Relaxed point defects in CuI (P-3m1)

Each is one defect in a periodic cell, named by the atoms that it adds and removes. Nearby atoms may have rearranged, and its site needn't be the most stable one. Unless it was free, the lattice is the bulk crystal's, which may come from another functional.

One interstitial H atom (Cu24HI24, charge +1), loosely relaxed in r2SCAN+rVV10:
49
Lattice="4.0952 7.0932 -7.2112 -8.1905 0 -7.2112 -4.0952 7.0932 7.2112" pbc="T T T"
Cu -2.056 5.85 -10.191
Cu -6.2 5.732 -10.063
Cu -4.217 9.551 -9.979
I -6.253 8.224 -9.012
I -2.132 8.306 -9.045
I -4.077 4.734 -8.886
I -7.83 2.152 -5.788
I -3.928 2.359 -5.552
I -6.04 12.848 -5.568
I -6.188 5.809 -5.463
I -2.002 5.891 -5.51
I -8.128 9.429 -5.509
I -4.03 9.37 -5.536
I 0.051 9.469 -5.474
I 2.113 6.017 -5.413
Cu -5.799 0.964 -4.394
Cu -8.327 4.34 -4.43
Cu 2.319 8.622 -4.442
Cu -4.046 4.725 -4.273
Cu 0.054 4.717 -4.277
Cu -6.078 8.242 -4.272
Cu -1.991 8.246 -4.254
Cu -3.949 11.742 -4.286
Cu -8.139 11.803 -4.277
H -9.386 3.079 -3.859
Cu -4.115 2.393 -2.974
Cu -0.047 2.367 -2.932
Cu -2.096 5.92 -2.934
Cu -10.415 6.027 -2.881
Cu -6.022 5.988 -2.9
Cu -8.216 9.468 -2.925
Cu -4.139 9.466 -2.949
Cu -0.225 9.565 -2.884
Cu -2.084 13.002 -2.936
I -8.181 4.85 -1.783
I -2.102 1.183 -1.714
I -4.1 4.703 -1.673
I -0.087 4.706 -1.668
I -10.248 8.336 -1.685
I -6.153 8.318 -1.685
I -2.12 8.259 -1.66
I -4.118 11.835 -1.701
I -0.032 11.843 -1.623
I -6.077 5.878 1.669
I -2.016 5.858 1.743
I -3.98 9.457 1.699
Cu -5.99 8.217 2.92
Cu -1.967 8.266 2.938
Cu -4.101 4.76 2.998

One interstitial H atom (Cu24HI24, charge -1), loosely relaxed in r2SCAN+rVV10:
49
Lattice="4.0952 7.0932 -7.2112 -8.1905 0 -7.2112 -4.0952 7.0932 7.2112" pbc="T T T"
Cu -4.075 5.623 -11.495
Cu -5.347 7.821 -11.522
Cu -2.783 7.833 -11.505
H -4.061 7.103 -10.7
Cu -6.272 5.877 -10.179
Cu -4.106 9.561 -10.174
Cu -2.003 5.892 -10.081
I -6.284 8.364 -9.062
I -4.143 4.571 -9.018
I -1.931 8.387 -8.976
I -8.135 2.543 -5.738
I 1.935 5.789 -5.723
I -5.942 12.888 -5.708
I -6.067 5.931 -5.566
I -2.053 5.907 -5.572
I -4.081 2.349 -5.491
I -8.157 9.439 -5.51
I -4.041 9.424 -5.541
I 0.053 9.426 -5.498
Cu -4.046 4.71 -4.284
Cu -0.006 4.713 -4.323
Cu -8.107 4.769 -4.332
Cu -6.116 8.281 -4.292
Cu -1.983 8.262 -4.299
Cu -4.04 11.807 -4.277
Cu -10.288 5.902 -2.964
Cu -6.142 5.88 -2.991
Cu -2.08 5.964 -2.994
Cu -4.178 9.455 -2.971
Cu -0.045 2.365 -2.943
Cu -3.958 2.474 -2.933
Cu -8.218 9.254 -2.943
Cu -0.213 9.565 -2.937
Cu -2.117 13.039 -2.915
I -2.024 1.194 -1.653
I -0.07 4.745 -1.737
I -8.206 4.763 -1.745
I -4.082 4.802 -1.684
I -10.305 8.236 -1.695
I -6.147 8.221 -1.686
I -2.129 8.293 -1.689
I -4.127 11.802 -1.695
I -0.05 11.877 -1.703
I -6.081 5.894 1.717
I -2.004 5.925 1.665
I -4.092 9.407 1.692
Cu -4 4.674 2.895
Cu -2 8.277 2.921
Cu -6.153 8.276 2.955

One interstitial H atom (Cu24HI24, atomic moments summing to 0.9 μB), loosely relaxed in r2SCAN+rVV10:
49
Lattice="4.0952 7.0932 -7.2112 -8.1905 0 -7.2112 -4.0952 7.0932 7.2112" pbc="T T T"
Cu -5.455 7.883 -11.563
Cu -4.086 5.537 -11.522
Cu -2.663 7.909 -11.532
H -4.071 7.115 -11.003
Cu -6.285 5.878 -10.185
Cu -4.113 9.561 -10.18
Cu -1.982 5.864 -10.138
I -6.213 8.32 -9.06
I -4.136 4.649 -9.046
I -1.984 8.336 -9.001
I -8.14 2.561 -5.694
I 1.912 5.787 -5.686
I -5.929 12.893 -5.666
I -4.134 2.315 -5.474
I -6.085 5.949 -5.545
I -2.065 5.89 -5.549
I -4.035 9.413 -5.539
I 0.097 9.394 -5.467
I -8.15 9.5 -5.485
Cu -4.079 4.696 -4.282
Cu -0.052 4.675 -4.288
Cu -8.134 4.834 -4.288
Cu -6.117 8.301 -4.27
Cu -1.979 8.265 -4.28
Cu -3.952 11.755 -4.289
Cu -6.156 5.943 -2.964
Cu -2.126 5.931 -2.97
Cu -4.141 9.437 -2.96
Cu -0.049 2.357 -2.942
Cu -3.969 2.459 -2.917
Cu -10.293 5.917 -2.948
Cu -8.216 9.256 -2.927
Cu -0.179 9.554 -2.906
Cu -2.092 13.024 -2.937
I -2.048 1.179 -1.663
I -0.071 4.741 -1.716
I -8.205 4.759 -1.719
I -4.126 4.776 -1.678
I -10.297 8.263 -1.699
I -6.141 8.262 -1.662
I -2.104 8.274 -1.679
I -4.111 11.802 -1.706
I -0.038 11.868 -1.694
I -6.062 5.891 1.699
I -2.009 5.936 1.677
I -4.101 9.411 1.69
Cu -3.993 4.671 2.905
Cu -6.15 8.27 2.943
Cu -1.99 8.294 2.907
